Relaxed point defects in HfNb3C4 (Pm-3m)

Each is one defect in a periodic cell, named by the atoms that it adds and removes. Nearby atoms may have rearranged, and its site needn't be the most stable one. Unless it was free, the lattice is the bulk crystal's, which may come from another functional.

One interstitial Si atom (C32Hf8Nb24Si), relaxed in r2SCAN with the lattice free:
65
Lattice="9.0932 0 0 0 9.1403 0.0362 0 0.0362 9.1403" pbc="T T T"
Nb 6.819 6.857 0.055
Nb 2.273 8.843 1.996
Nb 4.767 2.374 2.187
Nb 8.87 2.374 2.187
Nb 2.272 4.657 2.235
Nb 6.818 4.651 2.24
C 4.579 9.12 2.229
C 9.059 9.121 2.229
C 6.818 2.299 2.261
C 4.564 4.592 2.259
C 9.073 4.592 2.259
C 2.271 6.776 2.265
Nb 0.014 6.856 2.272
Nb 4.53 6.855 2.269
C 6.818 6.888 2.256
Nb 6.817 9.122 2.252
Si 2.27 2.137 2.424
C 2.276 0.854 3.707
C 6.818 0.045 4.515
Hf 0.003 0.066 4.495
Hf 4.54 0.065 4.496
C 6.818 4.622 4.548
Nb 6.817 6.897 4.467
Nb 6.817 2.344 4.579
C 4.579 2.368 4.58
C 9.059 2.367 4.58
Hf 4.569 4.624 4.56
Hf 9.067 4.624 4.56
C 2.272 4.653 4.602
C 4.561 6.906 4.555
C 9.075 6.906 4.554
Nb 2.273 6.819 4.655
C 2.271 9.032 4.705
Nb 2.273 2.6 4.858
C 4.562 0.042 6.795
C 9.075 0.043 6.794
Nb 6.817 0.13 6.804
Nb 0.014 2.325 6.845
Nb 4.53 2.327 6.846
C 6.818 2.341 6.813
Nb 6.819 4.542 6.844
C 4.572 4.635 6.842
C 9.065 4.634 6.842
C 2.271 6.91 6.827
Nb 4.643 6.919 6.818
C 6.818 6.909 6.828
Nb 8.994 6.921 6.816
C 2.271 2.332 6.925
Nb 2.27 4.753 6.917
Nb 2.273 9.082 6.918
Nb 2.272 2.361 9.043
Nb 6.818 2.356 9.049
Nb 2.27 6.82 8.984
Hf 4.569 0.036 9.077
C 6.818 0.049 9.079
Hf 9.067 0.036 9.077
C 4.564 2.338 9.108
C 9.073 2.337 9.109
C 2.271 4.601 9.136
Hf 4.551 4.628 9.109
C 6.819 4.629 9.108
Hf 9.086 4.628 9.109
C 4.572 6.894 9.102
C 9.065 6.895 9.103
C 2.272 9.135 9.084
